Relaxed surfaces of Hf4Zr3N8 (C2/m)

Miller indices refer to the conventional cell with roughly a = 9.1 Å, b = 9.1 Å, c = 6.4 Å, beta = 134.9°. A slab's termination, or an adsorbate's site, needn't be the most stable one. Unless it was free, the lattice is the bulk crystal's, which may come from another functional.

A (20-1) slab (8 Hf, 16 N and 6 Zr atoms), relaxed in r2SCAN with the first 15 atoms held:
30
Lattice="6.4065 0 0 0.002 6.4065 0 0 0 21.9015" pbc="T T F"
N 4.875 4.874 9.831
Hf 0 0 9.852
Zr 3.203 0 9.852
N 1.533 1.533 9.874
N 4.87 1.537 9.852
Zr 0.001 3.203 9.852
N 1.538 4.87 9.852
N 0.01 0.01 12.028
N 3.181 0.015 12.116
Hf 1.598 1.598 12.116
Hf 4.802 1.598 12.116
N 0.016 3.181 12.116
Hf 1.599 4.801 12.116
Zr 4.802 4.801 12.116
N 3.186 3.185 12.204
N 3.222 3.221 7.454
N 6.386 3.227 7.543
N 3.229 6.386 7.543
N 6.394 6.392 7.617
Zr 1.637 1.636 7.741
Hf 4.776 4.774 7.743
Hf 4.765 1.643 7.755
Hf 1.645 4.764 7.755
N 1.692 1.691 14.291
N 4.703 1.692 14.277
Hf 3.192 3.191 14.334
Zr 6.391 3.197 14.269
N 1.694 4.703 14.277
N 4.697 4.695 14.32
Zr 3.199 6.39 14.269

A (20-1) slab (8 Hf, 16 N and 6 Zr atoms), relaxed in r2SCAN with the first 15 atoms held:
30
Lattice="6.4065 0 0 0.002 6.4065 0 0 0 21.9015" pbc="T T F"
N 3.222 3.221 6.204
N 6.386 3.227 6.293
N 3.229 6.386 6.293
N 6.394 6.392 6.367
Zr 1.637 1.636 6.491
Hf 4.765 1.643 6.505
Hf 1.645 4.764 6.505
Hf 4.776 4.774 6.493
Hf 0 0 8.602
Zr 3.203 0 8.602
N 1.533 1.533 8.624
N 4.87 1.537 8.602
Zr 0.001 3.203 8.602
N 1.538 4.87 8.602
N 4.875 4.874 8.581
N 0.013 0.013 10.749
Zr 4.816 4.815 10.845
Hf 1.583 1.583 10.854
Hf 4.811 1.583 10.854
Hf 1.585 4.81 10.854
N 3.177 0.01 10.963
N 0.011 3.177 10.963
N 3.183 3.182 10.979
N 4.705 1.69 13.035
N 1.692 4.704 13.035
N 1.69 1.689 13.054
Hf 3.193 3.192 13.076
Zr 6.393 3.195 13.06
N 4.699 4.697 13.073
Zr 3.197 6.392 13.06

A (20-1) slab (8 Hf, 16 N and 6 Zr atoms), relaxed in r2SCAN with the first 15 atoms held:
30
Lattice="6.4065 0 0 0.002 6.4065 0 0 0 21.9015" pbc="T T F"
Hf 3.192 3.191 6.318
N 4.697 4.695 6.332
N 1.692 1.691 6.361
N 4.703 1.692 6.374
Zr 6.391 3.197 6.383
N 1.694 4.703 6.374
Zr 3.199 6.39 6.383
N 3.186 3.185 8.447
N 3.181 0.015 8.535
Hf 1.598 1.598 8.535
Hf 4.802 1.598 8.535
N 0.016 3.181 8.535
Hf 1.599 4.801 8.535
Zr 4.802 4.801 8.535
N 0.01 0.01 8.624
Zr 3.201 0.002 10.768
N 1.55 1.549 10.841
Zr 0.003 3.201 10.768
Hf 6.407 6.405 10.773
N 4.854 1.553 10.863
N 1.555 4.853 10.863
N 4.858 4.857 10.892
Zr 1.636 1.635 12.936
Hf 4.769 1.642 12.924
Hf 1.643 4.768 12.924
Hf 4.779 4.778 12.939
N 6.397 6.395 13.047
N 6.391 3.225 13.107
N 3.227 6.39 13.107
N 3.222 3.221 13.239

A (20-1) slab with H added as an adsorbate (1 H, 8 Hf, 16 N and 6 Zr atoms), relaxed in r2SCAN with the first 15 atoms held:
31
Lattice="6.4065 0 0 0.002 6.4065 0 0 0 21.9015" pbc="T T F"
Hf 3.192 3.191 6.318
N 4.697 4.695 6.332
N 1.692 1.691 6.361
N 4.703 1.692 6.374
Zr 6.391 3.197 6.383
N 1.694 4.703 6.374
Zr 3.199 6.39 6.383
N 3.186 3.185 8.447
N 3.181 0.015 8.535
Hf 1.598 1.598 8.535
Hf 4.802 1.598 8.535
N 0.016 3.181 8.535
Hf 1.599 4.801 8.535
Zr 4.802 4.801 8.535
N 0.01 0.01 8.624
N 4.862 1.546 10.85
Zr 0.048 3.225 10.777
N 1.539 4.87 10.844
Hf 0.023 6.384 10.811
Zr 3.182 6.362 10.777
N 1.555 1.54 10.858
N 4.868 4.852 10.901
Hf 4.773 1.638 12.908
N 6.359 0.028 13.012
Zr 1.635 1.628 12.966
Hf 4.787 4.778 12.962
N 6.392 3.207 13.075
N 3.241 6.394 13.073
N 3.23 3.21 13.229
Hf 1.659 4.755 13.177
H 1.427 5.005 15.034

A (20-1) slab with H added as an adsorbate (1 H, 8 Hf, 16 N and 6 Zr atoms), relaxed in r2SCAN with the first 15 atoms held:
31
Lattice="6.4065 0 0 0.002 6.4065 0 0 0 21.9015" pbc="T T F"
N 3.222 3.221 6.204
N 6.386 3.227 6.293
N 3.229 6.386 6.293
N 6.394 6.392 6.367
Zr 1.637 1.636 6.491
Hf 4.765 1.643 6.505
Hf 1.645 4.764 6.505
Hf 4.776 4.774 6.493
Hf 0 0 8.602
Zr 3.203 0 8.602
N 1.533 1.533 8.624
N 4.87 1.537 8.602
Zr 0.001 3.203 8.602
N 1.538 4.87 8.602
N 4.875 4.874 8.581
N 0.008 0.008 10.726
Hf 1.617 1.617 10.889
Hf 4.771 1.624 10.885
N 3.185 3.184 10.871
Hf 1.626 4.77 10.885
Zr 4.778 4.776 10.88
N 3.183 0.007 10.984
N 0.008 3.183 10.984
N 1.694 1.693 13.031
N 4.7 1.697 13.021
N 1.699 4.699 13.021
N 4.698 4.696 13.047
Zr 6.396 3.19 13.107
Zr 3.192 6.395 13.107
Hf 3.196 3.195 13.38
H 3.181 3.18 15.278

A (20-1) slab with H added as an adsorbate (1 H, 8 Hf, 16 N and 6 Zr atoms), relaxed in r2SCAN with the first 15 atoms held:
31
Lattice="6.4065 0 0 0.002 6.4065 0 0 0 21.9015" pbc="T T F"
N 3.222 3.221 6.204
N 6.386 3.227 6.293
N 3.229 6.386 6.293
N 6.394 6.392 6.367
Zr 1.637 1.636 6.491
Hf 4.765 1.643 6.505
Hf 1.645 4.764 6.505
Hf 4.776 4.774 6.493
Hf 0 0 8.602
Zr 3.203 0 8.602
N 1.533 1.533 8.624
N 4.87 1.537 8.602
Zr 0.001 3.203 8.602
N 1.538 4.87 8.602
N 4.875 4.874 8.581
N 0.009 0.007 10.75
N 3.182 0.012 10.944
Hf 1.607 1.575 10.891
Hf 4.787 1.576 10.889
Hf 1.61 4.82 10.885
Zr 4.791 4.819 10.877
N 0.009 3.184 10.981
N 3.186 3.184 10.986
N 1.663 1.719 13.028
N 4.725 1.714 13.013
N 1.706 4.704 13.032
Hf 3.195 3.172 13.117
Zr 6.401 3.169 13.089
N 4.684 4.699 13.059
Zr 3.198 6.345 13.324
H 3.189 0.145 15.22

A (20-1) slab with N added as an adsorbate (8 Hf, 17 N and 6 Zr atoms), relaxed in r2SCAN with the first 15 atoms held:
31
Lattice="6.4065 0 0 0.002 6.4065 0 0 0 21.9015" pbc="T T F"
N 3.222 3.221 6.204
N 6.386 3.227 6.293
N 3.229 6.386 6.293
N 6.394 6.392 6.367
Zr 1.637 1.636 6.491
Hf 4.765 1.643 6.505
Hf 1.645 4.764 6.505
Hf 4.776 4.774 6.493
Hf 0 0 8.602
Zr 3.203 0 8.602
N 1.533 1.533 8.624
N 4.87 1.537 8.602
Zr 0.001 3.203 8.602
N 1.538 4.87 8.602
N 4.875 4.874 8.581
N 0.017 0.014 10.737
Hf 1.594 1.604 10.849
Hf 4.801 1.591 10.88
Hf 1.588 4.788 10.88
Zr 4.792 4.778 10.893
N 3.169 0.009 10.99
N 0.016 3.17 10.984
N 3.174 3.179 10.963
N 4.788 4.77 12.929
N 4.691 1.653 13.007
N 1.696 4.694 13.041
Zr 3.118 0.043 13.132
N 1.717 1.678 13.111
Hf 3.216 3.207 13.166
Zr 6.367 3.195 13.2
N 4.735 4.358 14.254

A (20-1) slab with N added as an adsorbate (8 Hf, 17 N and 6 Zr atoms), relaxed in r2SCAN with the first 15 atoms held:
31
Lattice="6.4065 0 0 0.002 6.4065 0 0 0 21.9015" pbc="T T F"
N 3.222 3.221 6.204
N 6.386 3.227 6.293
N 3.229 6.386 6.293
N 6.394 6.392 6.367
Zr 1.637 1.636 6.491
Hf 4.765 1.643 6.505
Hf 1.645 4.764 6.505
Hf 4.776 4.774 6.493
Hf 0 0 8.602
Zr 3.203 0 8.602
N 1.533 1.533 8.624
N 4.87 1.537 8.602
Zr 0.001 3.203 8.602
N 1.538 4.87 8.602
N 4.875 4.874 8.581
N 0.016 0.016 10.737
Hf 1.596 1.595 10.862
Hf 4.797 1.586 10.879
Hf 1.588 4.796 10.879
Zr 4.78 4.779 10.882
N 3.169 0.012 10.993
N 0.013 3.169 10.993
N 3.173 3.172 10.959
N 4.78 4.779 12.902
N 4.701 1.681 13.03
N 1.682 4.7 13.03
N 1.696 1.696 13.112
Hf 3.206 3.205 13.156
Zr 6.396 3.168 13.176
Zr 3.17 6.395 13.176
N 4.561 4.559 14.239

A (20-1) slab with N added as an adsorbate (8 Hf, 17 N and 6 Zr atoms), relaxed in r2SCAN with the first 15 atoms held:
31
Lattice="6.4065 0 0 0.002 6.4065 0 0 0 21.9015" pbc="T T F"
N 3.222 3.221 6.204
N 6.386 3.227 6.293
N 3.229 6.386 6.293
N 6.394 6.392 6.367
Zr 1.637 1.636 6.491
Hf 4.765 1.643 6.505
Hf 1.645 4.764 6.505
Hf 4.776 4.774 6.493
Hf 0 0 8.602
Zr 3.203 0 8.602
N 1.533 1.533 8.624
N 4.87 1.537 8.602
Zr 0.001 3.203 8.602
N 1.538 4.87 8.602
N 4.875 4.874 8.581
N 0.003 6.405 10.736
Zr 4.792 4.799 10.849
Hf 1.618 1.603 10.896
Hf 4.804 1.594 10.885
Hf 1.609 4.806 10.884
N 0.006 3.194 10.99
N 3.188 3.192 10.963
N 3.195 6.405 10.982
N 1.617 1.607 12.923
N 4.739 1.698 13.005
N 1.697 4.696 13.04
Zr 6.35 3.265 13.137
N 4.712 4.667 13.132
Zr 3.181 0.029 13.209
Hf 3.182 3.172 13.175
N 2.042 1.652 14.257
